Relaxed point defects in CuHg2GaSe4 (I-42m)

Each is one defect in a periodic cell, named by the atoms that it adds and removes. Nearby atoms may have rearranged, and its site needn't be the most stable one. Unless it was free, the lattice is the bulk crystal's, which may come from another functional.

Cu in place of one Se atom (Cu7Ga6Hg12Se23, charge -1), relaxed in r2SCAN+rVV10:
48
Lattice="2.8947 -8.6841 -5.9761 2.8947 8.6841 -5.9761 8.6841 -2.8947 5.9761" pbc="T T T"
Hg 5.906 -2.619 -8.973
Se 4.402 -4.131 -7.426
Se 7.33 -1.393 -7.158
Se 4.43 1.533 -7.241
Cu 2.912 2.932 -5.965
Cu 8.641 2.89 -5.98
Ga 5.49 -5.911 -5.934
Cu 8.645 -2.951 -5.901
Ga 5.75 -0.034 -5.933
Ga 11.538 0.047 -5.881
Cu 3.203 -6.318 -5.723
Se 7.149 -4.43 -4.717
Se 12.954 -4.242 -4.672
Se 4.317 -1.527 -4.661
Se 4.308 4.425 -4.661
Se 10.096 -1.474 -4.614
Se 7.201 1.462 -4.629
Hg 5.498 -8.461 -3.232
Hg 3.599 -6.568 -3.11
Hg 3.061 0.072 -3.013
Hg 5.751 2.956 -2.976
Hg 8.568 -5.757 -2.918
Hg 5.792 -3.026 -2.947
Hg 8.639 0.013 -2.946
Hg 11.57 -2.783 -2.828
Se 10.166 -9.977 -1.319
Se 7.196 -7.287 -1.259
Se 4.256 -4.404 -1.31
Se 7.191 -1.468 -1.265
Se 1.52 -1.362 -1.293
Se 4.334 1.518 -1.259
Se 10.149 1.476 -1.303
Se 7.233 4.418 -1.288
Se 10.128 -4.375 -1.248
Cu 11.37 5.65 -0.235
Cu 11.536 -5.921 0.028
Ga 2.927 -2.878 0.013
Ga 8.679 -2.899 0.02
Cu 5.747 0.011 -0.017
Ga 8.683 2.927 -0.006
Se 7.282 -4.427 1.328
Se 10.156 -1.442 1.294
Se 7.17 1.518 1.26
Se 10.331 -7.489 1.439
Se 4.296 -1.336 1.366
Hg 5.776 -2.951 2.908
Hg 8.804 0.22 2.861
Hg 8.873 -5.838 3.007

Cu in place of one Se atom (Cu7Ga6Hg12Se23, charge -3), relaxed in r2SCAN+rVV10:
48
Lattice="2.8947 -8.6841 -5.9761 2.8947 8.6841 -5.9761 8.6841 -2.8947 5.9761" pbc="T T T"
Hg 7.428 -0.122 -10.233
Hg 6.033 -2.64 -8.891
Se 4.403 -4.096 -7.438
Se 4.5 1.621 -7.259
Se 7.409 -1.204 -7.192
Cu 8.679 -2.839 -5.975
Cu 8.7 2.845 -5.987
Cu 2.902 2.913 -5.988
Ga 5.734 0.003 -5.947
Ga 5.416 -5.783 -5.817
Cu 3.328 -6.598 -5.063
Se 12.875 -4.4 -4.653
Se 7.214 -4.288 -4.729
Se 4.277 -1.462 -4.656
Se 4.316 4.426 -4.674
Se 10.187 -1.432 -4.648
Se 7.196 1.483 -4.614
Hg 5.779 -2.96 -2.963
Hg 8.697 0.013 -2.975
Hg 8.444 -5.779 -2.902
Hg 11.723 -2.718 -2.868
Hg 2.933 0.06 -2.932
Hg 5.69 2.919 -2.936
Hg 4.428 -6.51 -2.653
Se 1.37 -1.493 -1.388
Se 10.245 -10.117 -1.326
Se 7.165 -7.412 -1.33
Se 10.098 -4.299 -1.341
Se 7.19 -1.409 -1.253
Se 10.132 1.495 -1.303
Se 7.224 4.415 -1.333
Se 4.24 1.534 -1.215
Se 4.326 -4.198 -1.15
Cu 11.528 -5.787 -0.071
Cu 11.395 5.609 -0.091
Ga 8.732 -8.636 -0.023
Ga 8.662 -2.894 0.01
Cu 5.645 -0.013 0.011
Ga 8.562 2.869 0.004
Ga 2.922 -2.734 0.084
Se 10.49 -7.578 1.259
Se 7.316 -4.448 1.329
Se 10.126 -1.424 1.297
Se 7.091 1.446 1.302
Se 4.209 -1.242 1.509
Hg 8.981 -6.083 2.845
Hg 5.859 -2.853 2.908
Hg 8.753 0.191 2.944

Cu in place of one Se atom (Cu7Ga6Hg12Se23, charge -2, atomic moments summing to 0.7 μB), relaxed in r2SCAN+rVV10:
48
Lattice="2.8947 -8.6841 -5.9761 2.8947 8.6841 -5.9761 8.6841 -2.8947 5.9761" pbc="T T T"
Hg 6.066 -2.595 -8.931
Hg 6.822 2.177 -8.548
Se 4.43 -4.057 -7.47
Se 7.411 -1.204 -7.199
Se 4.396 1.541 -7.17
Cu 8.665 -2.847 -5.976
Cu 8.706 2.761 -6.033
Ga 5.404 -5.774 -5.892
Ga 5.731 -0.057 -5.91
Cu 3.282 -6.554 -5.161
Se 7.213 -4.342 -4.76
Se 10.162 -1.426 -4.657
Se 4.33 4.398 -4.665
Se 12.913 -4.367 -4.641
Se 4.26 -1.507 -4.641
Se 7.192 1.457 -4.616
Hg 4.662 -8.629 -4.231
Hg 5.896 -2.9 -3.028
Hg 8.704 0.022 -2.958
Hg 8.448 -5.796 -2.905
Hg 11.649 -2.743 -2.886
Hg 2.983 0.089 -2.941
Hg 5.742 2.926 -2.929
Se 7.134 -7.455 -1.397
Se 10.301 -10.071 -1.253
Se 10.085 -4.323 -1.337
Se 1.473 -1.497 -1.343
Se 10.151 1.499 -1.297
Se 7.249 4.434 -1.319
Se 4.446 -4.235 -1.205
Se 7.196 -1.401 -1.239
Se 4.271 1.554 -1.22
Cu 11.526 -5.817 -0.085
Cu 11.454 5.554 -0.097
Ga 8.701 -8.606 -0.011
Ga 8.662 -2.906 0.012
Cu 5.648 -0.006 0.026
Cu 11.532 0.033 0.05
Ga 8.601 2.885 -0.001
Ga 2.967 -2.846 0.076
Se 10.447 -7.528 1.277
Se 7.293 -4.461 1.314
Se 10.099 -1.444 1.331
Se 7.118 1.467 1.288
Se 4.211 -1.288 1.474
Hg 8.939 -5.989 2.873
Hg 5.905 -2.854 2.947
Hg 8.759 0.227 2.946

Cu in place of one Ga atom (Cu7Ga5Hg12Se24, charge -2), relaxed in r2SCAN+rVV10:
48
Lattice="2.8947 -8.6841 -5.9761 2.8947 8.6841 -5.9761 8.6841 -2.8947 5.9761" pbc="T T T"
Cu 5.78 0.006 -11.913
Hg 5.924 -2.836 -8.93
Hg 8.6 -0.114 -8.931
Hg 5.678 2.834 -8.905
Se 4.346 -4.326 -7.284
Se 7.236 -1.45 -7.2
Se 4.351 1.428 -7.198
Ga 5.782 -5.791 -5.974
Cu 2.891 -2.889 -5.957
Cu 8.669 -2.925 -6.015
Cu 5.806 0.003 -5.967
Ga 11.541 -0.012 -5.972
Ga 5.794 5.754 -5.967
Se 4.347 -1.445 -4.755
Se 4.335 -7.231 -4.653
Se 7.219 -4.327 -4.669
Se 10.091 -1.472 -4.691
Se 7.248 1.447 -4.749
Se 4.338 4.31 -4.674
Se 13.024 -4.345 -4.636
Hg 8.664 -5.764 -2.987
Hg 5.647 -2.834 -3.016
Hg 11.634 -2.759 -2.956
Hg 2.958 -0.133 -3.028
Hg 8.623 0.096 -3.04
Hg 5.878 2.799 -3.033
Hg 11.592 2.884 -2.982
Hg 8.661 5.793 -2.985
Se 10.133 -10.137 -1.292
Se 7.222 -7.247 -1.324
Se 4.353 -4.375 -1.287
Se 10.147 -4.341 -1.314
Se 7.247 -1.46 -1.333
Se 1.439 -1.447 -1.265
Se 4.324 1.442 -1.318
Se 10.135 1.441 -1.289
Se 7.239 4.32 -1.295
Cu 5.823 -5.791 0.034
Ga 8.705 -2.878 -0.012
Cu 5.804 0.004 -0.042
Cu 11.585 -0.01 -0.03
Ga 8.705 2.902 0.012
Se 10.125 -7.246 1.281
Se 7.255 -4.326 1.303
Se 4.358 -1.433 1.273
Se 10.156 -1.446 1.313
Se 7.226 1.443 1.292
Hg 8.707 0.007 2.989

Cu in place of one Ga atom (Cu7Ga5Hg12Se24, charge -1, atomic moments summing to 0.8 μB), relaxed in r2SCAN+rVV10:
48
Lattice="2.8947 -8.6841 -5.9761 2.8947 8.6841 -5.9761 8.6841 -2.8947 5.9761" pbc="T T T"
Cu 5.783 0.011 -11.921
Hg 8.624 -0.089 -8.951
Hg 5.887 -2.849 -8.929
Hg 5.697 2.854 -8.927
Se 4.342 -4.329 -7.281
Se 7.23 -1.434 -7.224
Se 4.367 1.415 -7.222
Ga 5.783 -5.791 -5.973
Cu 2.894 -2.891 -5.953
Cu 8.664 -2.916 -6.005
Ga 11.546 -0.011 -5.984
Cu 2.912 2.873 -5.997
Ga 5.792 5.758 -5.974
Cu 5.81 0.001 -5.944
Se 4.334 -7.232 -4.657
Se 7.214 -4.323 -4.667
Se 10.088 -1.464 -4.688
Se 4.339 -1.449 -4.745
Se 7.258 1.458 -4.739
Se 4.338 4.305 -4.666
Se 13.031 -4.34 -4.644
Hg 8.674 -5.766 -2.986
Hg 5.654 -2.836 -3.003
Hg 11.615 -2.788 -2.963
Hg 2.951 -0.12 -3.011
Hg 8.618 0.082 -3.022
Hg 5.865 2.801 -3.018
Se 10.135 -10.14 -1.296
Se 7.22 -7.244 -1.325
Se 4.347 -4.377 -1.286
Se 10.148 -4.345 -1.311
Se 7.24 -1.46 -1.326
Se 1.435 -1.449 -1.267
Se 4.327 1.438 -1.313
Se 10.148 1.436 -1.293
Se 7.237 4.332 -1.3
Cu 5.825 -5.79 0.023
Ga 8.704 -2.882 -0.013
Cu 5.799 -0.001 -0.036
Ga 8.702 2.894 0.025
Se 10.123 -7.249 1.28
Se 7.253 -4.328 1.299
Se 4.351 -1.437 1.277
Se 10.16 -1.45 1.314
Se 7.22 1.436 1.291
Hg 8.705 -5.788 2.983
Hg 5.781 -2.885 2.981
Hg 8.7 0.011 2.991

Hg in place of one Se atom (Cu6Ga6Hg13Se23, charge -2), relaxed in r2SCAN+rVV10:
48
Lattice="2.8947 -8.6841 -5.9761 2.8947 8.6841 -5.9761 8.6841 -2.8947 5.9761" pbc="T T T"
Hg 5.936 -2.731 -9.008
Hg 7.58 0.824 -8.488
Se 4.325 -4.137 -7.409
Se 4.587 1.548 -7.231
Se 7.266 -1.504 -7.102
Cu 8.914 -2.887 -5.983
Cu 2.98 2.798 -5.971
Cu 8.73 2.756 -6.026
Ga 5.692 -0.106 -5.855
Ga 5.656 -5.48 -5.839
Hg 4.53 -7.961 -5.364
Se 4.339 4.357 -4.676
Se 12.892 -4.363 -4.62
Se 7.413 -4.146 -4.648
Se 10.222 -1.429 -4.63
Se 7.251 1.381 -4.648
Se 4.261 -1.503 -4.515
Hg 4.075 -5.455 -3.748
Hg 11.525 2.628 -3.202
Hg 5.788 2.877 -3.005
Hg 8.587 -5.779 -2.932
Hg 8.651 -0.06 -2.937
Hg 5.837 -2.943 -2.831
Hg 11.671 -2.664 -2.775
Hg 2.902 0.102 -2.84
Se 1.404 -1.683 -1.508
Se 10.155 -10.236 -1.383
Se 7.317 4.327 -1.365
Se 7.283 -7.395 -1.343
Se 10.135 -4.302 -1.285
Se 10.165 1.376 -1.263
Se 4.321 -4.371 -1.162
Se 7.192 -1.4 -1.157
Se 4.303 1.623 -1.212
Cu 11.225 5.257 -0.393
Ga 8.783 -8.72 -0.03
Cu 11.534 -5.792 0.027
Ga 2.938 -2.833 0.047
Ga 8.66 2.826 0.005
Ga 8.674 -2.919 0.054
Cu 5.613 0.024 0.082
Se 10.298 -7.432 1.32
Se 7.181 -4.389 1.299
Se 10.152 -1.451 1.325
Se 7.173 1.435 1.314
Se 4.06 -1.217 1.446
Hg 5.655 -2.744 2.798
Hg 8.706 0.042 3.005

Hg in place of one Se atom (Cu6Ga6Hg13Se23, charge -1, atomic moments summing to 0.7 μB), relaxed in r2SCAN+rVV10:
48
Lattice="2.8947 -8.6841 -5.9761 2.8947 8.6841 -5.9761 8.6841 -2.8947 5.9761" pbc="T T T"
Hg 5.882 -2.631 -9.072
Hg 8.044 0.957 -8.042
Se 4.369 -4.117 -7.402
Se 4.623 1.593 -7.321
Se 7.231 -1.455 -7.112
Cu 2.986 2.828 -6.056
Cu 8.87 -2.838 -6.009
Cu 8.62 2.841 -6.009
Ga 5.716 -5.504 -5.899
Ga 5.649 -0.043 -5.87
Se 7.366 -4.126 -4.687
Se 10.194 -1.395 -4.654
Se 4.284 4.382 -4.709
Hg 4.341 -8.701 -4.592
Se 12.753 -4.356 -4.65
Se 7.157 1.458 -4.613
Se 4.243 -1.48 -4.548
Hg 4.083 -5.851 -3.96
Hg 8.772 -5.674 -3.101
Hg 8.642 0.028 -2.977
Hg 5.782 -2.956 -2.873
Hg 2.817 0.086 -2.915
Hg 5.612 2.925 -2.94
Hg 11.614 -2.606 -2.761
Se 10.206 -10.172 -1.395
Se 4.243 -4.443 -1.355
Se 1.38 -1.604 -1.441
Se 7.248 4.325 -1.376
Se 10.159 -4.293 -1.281
Se 10.171 1.423 -1.326
Se 7.566 -7.108 -1.17
Se 7.191 -1.41 -1.25
Se 4.189 1.528 -1.165
Cu 11.188 5.332 -0.346
Ga 8.616 2.801 -0.056
Ga 8.856 -8.74 0.037
Cu 11.536 -5.809 0.036
Ga 2.95 -2.911 -0.019
Ga 8.652 -2.896 0.009
Cu 5.626 -0.05 0.026
Se 10.15 -1.42 1.25
Se 7.179 -4.357 1.296
Se 7.164 1.364 1.253
Se 10.392 -7.46 1.387
Se 4.129 -1.325 1.383
Hg 8.714 -5.977 2.746
Hg 5.702 -2.792 2.872
Hg 8.786 0.096 2.972

Hg in place of one Ga atom (Cu6Ga5Hg13Se24, charge -1), loosely relaxed in r2SCAN+rVV10:
48
Lattice="2.8947 -8.6841 -5.9761 2.8947 8.6841 -5.9761 8.6841 -2.8947 5.9761" pbc="T T T"
Hg 5.831 -2.9 -8.998
Hg 8.666 -0.054 -8.997
Hg 5.753 2.896 -8.971
Se 7.368 -1.599 -7.371
Se 4.19 1.58 -7.369
Se 4.336 -4.337 -7.29
Ga 5.78 -5.784 -5.975
Cu 8.705 -2.97 -5.983
Cu 14.457 -2.887 -5.951
Ga 11.524 -0.023 -5.988
Ga 5.802 5.752 -5.967
Hg 5.804 0.02 -5.935
Se 4.33 -7.235 -4.678
Se 7.224 -4.331 -4.671
Se 13.022 -4.342 -4.66
Se 10.066 -1.468 -4.706
Se 4.357 4.29 -4.68
Se 4.176 -1.612 -4.599
Se 7.418 1.617 -4.578
Hg 8.671 -5.773 -2.992
Hg 5.735 -2.888 -2.96
Hg 11.57 -2.849 -3.019
Hg 2.886 -0.065 -2.962
Hg 8.697 0.026 -2.976
Hg 5.817 2.868 -2.958
Hg 8.671 5.797 -2.992
Se 10.125 -10.141 -1.289
Se 7.218 -7.242 -1.334
Se 4.355 -4.394 -1.277
Se 10.144 -4.345 -1.318
Se 7.259 -1.455 -1.313
Se 4.329 1.438 -1.298
Se 10.141 1.469 -1.276
Se 7.268 4.336 -1.286
Se 1.423 -1.466 -1.242
Cu 11.507 -5.857 -0.029
Cu 5.902 -5.727 0.003
Ga 8.737 -2.866 -0.002
Cu 5.815 0.007 -0.034
Cu 11.535 0.04 0.014
Ga 8.693 2.895 0.011
Se 10.077 -7.259 1.273
Se 7.293 -4.294 1.309
Se 4.383 -1.449 1.253
Se 10.162 -1.425 1.327
Se 7.224 1.443 1.294
Hg 8.698 -5.793 2.996
Hg 8.672 0.001 2.993

Ga in place of one Se atom (Cu6Ga7Hg12Se23, charge +3), relaxed in r2SCAN+rVV10:
48
Lattice="2.8947 -8.6841 -5.9761 2.8947 8.6841 -5.9761 8.6841 -2.8947 5.9761" pbc="T T T"
Hg 5.865 -2.699 -9.211
Hg 8.913 -0.41 -8.588
Hg 5.503 3.127 -8.503
Se 4.397 -4.262 -7.395
Se 4.246 1.294 -7.273
Se 7.129 -1.595 -7.192
Ga 6.024 -5.541 -6.203
Cu 2.947 -2.997 -5.965
Cu 8.638 2.874 -5.986
Cu 8.66 -2.969 -5.906
Ga 5.763 -0.021 -5.919
Ga 11.511 -0.03 -5.891
Ga 5.783 5.825 -5.929
Ga 3.462 -6.513 -5.515
Se 12.916 -4.246 -4.699
Se 4.288 -1.486 -4.674
Se 7.207 1.458 -4.687
Se 4.327 4.323 -4.718
Se 7.249 -4.369 -4.561
Se 10.016 -1.448 -4.648
Hg 2.961 0.122 -3.072
Hg 8.604 5.659 -3.145
Hg 8.747 -5.897 -2.965
Hg 11.337 -2.944 -2.971
Hg 5.81 -2.755 -2.998
Hg 5.833 2.967 -3.003
Hg 8.633 0.09 -2.948
Se 10.098 -10.055 -1.356
Se 7.231 -7.235 -1.251
Se 4.414 -4.246 -1.257
Se 7.252 -1.433 -1.272
Se 1.546 -1.316 -1.282
Se 4.393 1.455 -1.296
Se 10.201 1.46 -1.336
Se 7.242 4.395 -1.293
Se 10.126 -4.448 -1.236
Cu 11.35 5.623 -0.259
Cu 11.601 -0.022 -0.058
Ga 8.717 2.89 -0.065
Ga 8.695 -2.917 -0.014
Cu 5.841 0.031 -0.003
Se 10.146 -1.432 1.245
Se 7.259 1.472 1.25
Se 10.214 -7.336 1.329
Se 7.258 -4.421 1.254
Se 4.337 -1.326 1.292
Hg 8.743 0.038 2.878
Hg 8.695 -5.604 3.077

Ga in place of one Se atom (Cu6Ga7Hg12Se23, charge -1), relaxed in r2SCAN+rVV10:
48
Lattice="2.8947 -8.6841 -5.9761 2.8947 8.6841 -5.9761 8.6841 -2.8947 5.9761" pbc="T T T"
Hg 5.834 -2.756 -9.02
Hg 8.221 0.509 -8.827
Se 4.374 -4.208 -7.367
Se 7.247 -1.439 -7.216
Se 4.351 1.48 -7.242
Cu 8.776 -2.864 -6.014
Ga 5.708 -5.715 -5.908
Ga 5.725 -0.044 -5.936
Ga 4.14 -7.43 -5.15
Se 12.898 -4.351 -4.7
Se 7.302 -4.241 -4.705
Se 10.146 -1.42 -4.659
Se 7.232 1.441 -4.704
Se 4.3 4.397 -4.723
Se 4.269 -1.462 -4.626
Hg 5.791 2.949 -3.061
Hg 8.624 -5.78 -3.009
Hg 5.794 -2.926 -2.993
Hg 8.636 0.009 -2.956
Hg 2.907 0.12 -2.953
Hg 3.408 -6.109 -2.867
Hg 11.548 -2.853 -2.911
Se 1.357 -1.485 -1.455
Se 10.081 -10.187 -1.438
Se 10.138 1.485 -1.352
Se 7.251 4.387 -1.38
Se 10.1 -4.365 -1.254
Se 7.181 -1.433 -1.253
Se 4.367 1.555 -1.334
Se 7.312 -7.224 -1.211
Se 4.377 -4.233 -1.165
Cu 11.372 5.593 -0.181
Ga 8.774 -8.732 0.004
Cu 11.566 -5.83 0.001
Ga 8.656 -2.89 0.032
Ga 2.821 -2.771 -0.011
Cu 5.667 0.013 -0.022
Cu 11.548 0.038 -0.03
Ga 8.613 2.868 -0.041
Cu 5.841 -5.76 0.061
Se 10.427 -7.51 1.346
Se 10.115 -1.399 1.286
Se 4.034 -1.136 1.344
Se 7.158 1.421 1.268
Se 7.23 -4.32 1.394
Hg 8.838 -5.982 2.789
Hg 5.587 -2.695 2.786
Hg 8.698 0.099 2.998

Ga in place of one Se atom (Cu6Ga7Hg12Se23, charge -3), relaxed in r2SCAN+rVV10:
48
Lattice="2.8947 -8.6841 -5.9761 2.8947 8.6841 -5.9761 8.6841 -2.8947 5.9761" pbc="T T T"
Hg 5.871 -2.7 -8.887
Se 4.409 -4.233 -7.312
Se 7.349 -1.28 -7.272
Se 4.382 1.537 -7.157
Cu 8.688 -2.831 -6.028
Ga 5.771 -0.031 -5.95
Ga 5.622 -5.903 -5.757
Ga 4.052 -7.59 -4.967
Se 12.888 -4.414 -4.681
Se 7.273 -4.268 -4.722
Se 10.183 -1.428 -4.699
Se 7.242 1.47 -4.672
Se 4.271 4.415 -4.686
Se 4.324 -1.473 -4.635
Hg 5.727 -7.994 -3.152
Hg 3.243 -6.024 -3.204
Hg 11.498 2.821 -3.139
Hg 8.622 -5.697 -2.968
Hg 5.766 -3.011 -2.954
Hg 8.686 -0.01 -3.018
Hg 5.709 2.921 -3.043
Hg 11.705 -2.717 -2.935
Hg 2.92 0.037 -2.936
Se 10.108 -10.179 -1.359
Se 1.382 -1.555 -1.437
Se 4.304 -4.4 -1.272
Se 10.164 -4.26 -1.323
Se 7.234 -1.45 -1.322
Se 4.367 1.496 -1.323
Se 10.085 1.459 -1.293
Se 7.207 4.353 -1.333
Se 7.33 -7.182 -1.184
Cu 11.363 5.504 -0.189
Cu 11.583 -5.764 -0.06
Ga 2.887 -2.899 -0.051
Cu 5.718 -0.044 -0.069
Ga 8.792 -8.646 0.023
Cu 5.811 -5.748 0.043
Ga 8.68 -2.881 0.01
Cu 11.522 0.023 0.038
Ga 8.541 2.828 0.02
Se 4.202 -1.381 1.223
Se 10.192 -7.195 1.284
Se 7.163 -4.239 1.322
Se 10.094 -1.422 1.346
Se 7.109 1.368 1.324
Hg 5.591 -2.693 2.927
Hg 8.713 0.119 3.068

Ga in place of one Se atom (Cu6Ga7Hg12Se23, charge +2, atomic moments summing to 0.7 μB), relaxed in r2SCAN+rVV10:
48
Lattice="2.8947 -8.6841 -5.9761 2.8947 8.6841 -5.9761 8.6841 -2.8947 5.9761" pbc="T T T"
Hg 5.78 -2.852 -9.077
Hg 5.851 2.615 -8.977
Hg 8.847 -0.259 -8.681
Se 4.335 -4.234 -7.296
Se 7.121 -1.497 -7.23
Se 4.278 1.468 -7.201
Ga 5.849 -5.75 -6.145
Cu 8.63 -2.874 -5.942
Ga 5.721 0.011 -5.911
Ga 11.579 0.05 -5.885
Ga 4.023 -7.198 -5.104
Se 7.189 -4.344 -4.689
Se 4.289 -1.474 -4.658
Se 10.087 -1.436 -4.669
Se 7.26 1.451 -4.725
Se 4.326 4.358 -4.703
Se 12.907 -4.298 -4.642
Hg 5.924 2.993 -3.077
Hg 8.686 -5.755 -3.033
Hg 5.766 -2.891 -2.974
Hg 8.652 0.025 -2.973
Hg 2.973 0.13 -3.046
Hg 11.472 -2.822 -2.899
Se 4.457 1.514 -1.393
Se 10.175 -10.023 -1.281
Se 7.263 -7.187 -1.274
Se 10.091 -4.367 -1.275
Se 4.268 -4.346 -1.346
Se 7.206 -1.438 -1.307
Se 1.494 -1.336 -1.311
Se 10.12 1.493 -1.315
Se 7.211 4.448 -1.305
Cu 11.341 5.588 -0.199
Cu 5.751 -5.741 -0.053
Cu 5.788 0.039 -0.057
Cu 11.528 -5.789 0.021
Ga 2.869 -2.87 -0.003
Ga 8.655 -2.881 -0.004
Cu 11.518 0.047 0.014
Ga 8.633 2.923 -0.043
Se 7.191 -4.344 1.281
Se 10.103 -1.416 1.285
Se 4.311 -1.317 1.263
Se 7.202 1.465 1.255
Se 10.205 -7.245 1.39
Hg 5.792 -2.854 2.949
Hg 8.741 0.136 2.936
Hg 8.67 -5.736 2.994

Ga in place of one Se atom (Cu6Ga7Hg12Se23, charge -2, atomic moments summing to 0.7 μB), relaxed in r2SCAN+rVV10:
48
Lattice="2.8947 -8.6841 -5.9761 2.8947 8.6841 -5.9761 8.6841 -2.8947 5.9761" pbc="T T T"
Hg 5.853 -2.754 -8.966
Se 4.387 -4.225 -7.333
Se 7.27 -1.4 -7.21
Se 4.372 1.51 -7.204
Cu 8.751 -2.859 -6.004
Ga 5.688 -5.803 -5.857
Ga 5.733 -0.04 -5.933
Ga 4.107 -7.471 -5.056
Se 12.9 -4.376 -4.679
Se 7.287 -4.255 -4.709
Se 10.166 -1.425 -4.671
Se 7.235 1.448 -4.688
Se 4.298 4.406 -4.712
Se 4.274 -1.465 -4.624
Hg 5.784 2.958 -3.051
Hg 5.439 -8.193 -2.978
Hg 3.364 -6.07 -3.018
Hg 8.595 -5.769 -2.994
Hg 5.768 -2.966 -2.979
Hg 8.677 0.011 -2.98
Hg 11.624 -2.795 -2.908
Hg 2.903 0.097 -2.938
Se 10.074 -10.18 -1.404
Se 1.353 -1.482 -1.425
Se 7.253 4.387 -1.356
Se 10.115 -4.325 -1.3
Se 7.211 -1.442 -1.298
Se 4.384 1.541 -1.347
Se 10.125 1.487 -1.321
Se 7.279 -7.22 -1.219
Se 4.337 -4.29 -1.199
Cu 11.352 5.59 -0.159
Cu 5.707 -0.001 -0.064
Ga 8.756 -8.682 -0.002
Cu 5.815 -5.761 0.049
Cu 11.558 -5.797 -0.03
Ga 8.667 -2.885 0.013
Ga 2.85 -2.8 -0.026
Cu 11.535 0.03 -0.001
Ga 8.588 2.859 -0.008
Se 10.305 -7.374 1.302
Se 7.217 -4.31 1.345
Se 10.098 -1.406 1.311
Se 4.143 -1.241 1.282
Se 7.142 1.401 1.292
Hg 8.777 -5.919 2.818
Hg 5.631 -2.714 2.811
Hg 8.695 0.101 3.041

Ga in place of one Cu atom (Cu5Ga7Hg12Se24, charge +2), relaxed in r2SCAN+rVV10:
48
Lattice="2.8947 -8.6841 -5.9761 2.8947 8.6841 -5.9761 8.6841 -2.8947 5.9761" pbc="T T T"
Hg 5.915 -2.933 -8.916
Hg 8.744 -0.122 -8.889
Hg 5.674 2.974 -8.896
Se 4.325 -4.308 -7.278
Se 7.232 -1.453 -7.215
Se 4.338 1.448 -7.243
Ga 2.898 -8.681 -5.973
Ga 5.787 -5.783 -6.036
Cu 2.897 -2.864 -5.981
Cu 2.9 2.889 -5.969
Cu 8.649 -2.922 -5.946
Ga 5.774 0.004 -5.927
Ga 11.573 -0.002 -5.925
Ga 5.804 5.794 -5.91
Se 7.201 -4.366 -4.674
Se 4.317 -1.463 -4.66
Se 10.1 -1.468 -4.692
Se 7.257 1.471 -4.691
Se 4.333 4.322 -4.679
Se 4.335 -7.24 -4.622
Se 13.03 -4.327 -4.626
Hg 11.434 2.832 -3.064
Hg 8.675 -5.78 -2.999
Hg 5.79 -2.883 -2.985
Hg 8.646 0.001 -2.999
Hg 2.949 0.094 -3.033
Hg 5.801 2.861 -2.991
Hg 8.63 5.664 -3.04
Hg 11.499 -2.78 -2.927
Se 10.149 -10.135 -1.361
Se 1.428 -1.454 -1.35
Se 7.257 -7.254 -1.304
Se 10.142 -4.364 -1.321
Se 4.327 -4.322 -1.295
Se 7.232 -1.445 -1.308
Se 4.362 1.426 -1.281
Se 10.146 1.414 -1.297
Se 7.207 4.354 -1.285
Ga 8.692 2.892 -0.062
Cu 5.783 -5.798 -0.05
Ga 8.696 -2.897 -0.042
Cu 5.839 0.013 -0.003
Se 7.217 -4.35 1.228
Se 10.149 -7.205 1.282
Se 4.386 -1.414 1.296
Se 10.137 -1.448 1.267
Se 7.248 1.475 1.285
Hg 8.791 0.083 2.906

Ga in place of one Hg atom (Cu6Ga7Hg11Se24, charge +1), relaxed in r2SCAN+rVV10:
48
Lattice="2.8947 -8.6841 -5.9761 2.8947 8.6841 -5.9761 8.6841 -2.8947 5.9761" pbc="T T T"
Hg 5.77 -2.907 -8.968
Hg 8.756 -0.072 -8.914
Se 4.441 1.533 -7.451
Se 4.315 -4.344 -7.257
Se 7.242 -1.48 -7.271
Cu 2.944 2.889 -6.065
Cu 8.696 -2.905 -5.97
Ga 5.831 0.038 -6.01
Ga 5.729 5.762 -6.003
Cu 2.919 -8.618 -5.895
Ga 5.761 -5.749 -5.931
Cu 2.899 -2.946 -5.893
Ga 11.626 -0.045 -5.934
Se 7.268 -4.34 -4.659
Se 13.039 -4.34 -4.682
Se 10.111 -1.458 -4.667
Se 4.328 -1.385 -4.72
Se 7.232 1.495 -4.687
Se 4.317 4.302 -4.689
Se 4.275 -7.153 -4.487
Hg 5.801 -2.845 -3.06
Ga 2.9 -5.784 -2.99
Hg 8.727 -5.796 -2.972
Hg 11.536 -2.943 -3.006
Hg 2.882 0.04 -2.998
Hg 8.646 0.009 -2.994
Hg 11.521 2.976 -2.955
Hg 5.755 2.887 -2.943
Se 4.251 -4.417 -1.465
Se 10.173 -10.146 -1.296
Se 7.294 -7.251 -1.262
Se 10.176 -4.38 -1.254
Se 7.204 -1.461 -1.308
Se 1.428 -1.386 -1.275
Se 10.128 1.433 -1.318
Se 7.238 4.346 -1.3
Se 4.291 1.443 -1.24
Cu 5.749 -5.79 -0.083
Ga 8.69 -2.9 -0.019
Cu 5.779 -0.004 -0.004
Ga 8.686 2.886 -0.002
Se 7.206 -4.368 1.239
Se 10.168 -1.426 1.232
Se 4.336 -1.482 1.255
Se 7.224 1.428 1.284
Se 10.22 -7.314 1.478
Hg 5.8 -2.905 2.983
Hg 8.705 -0.006 2.953
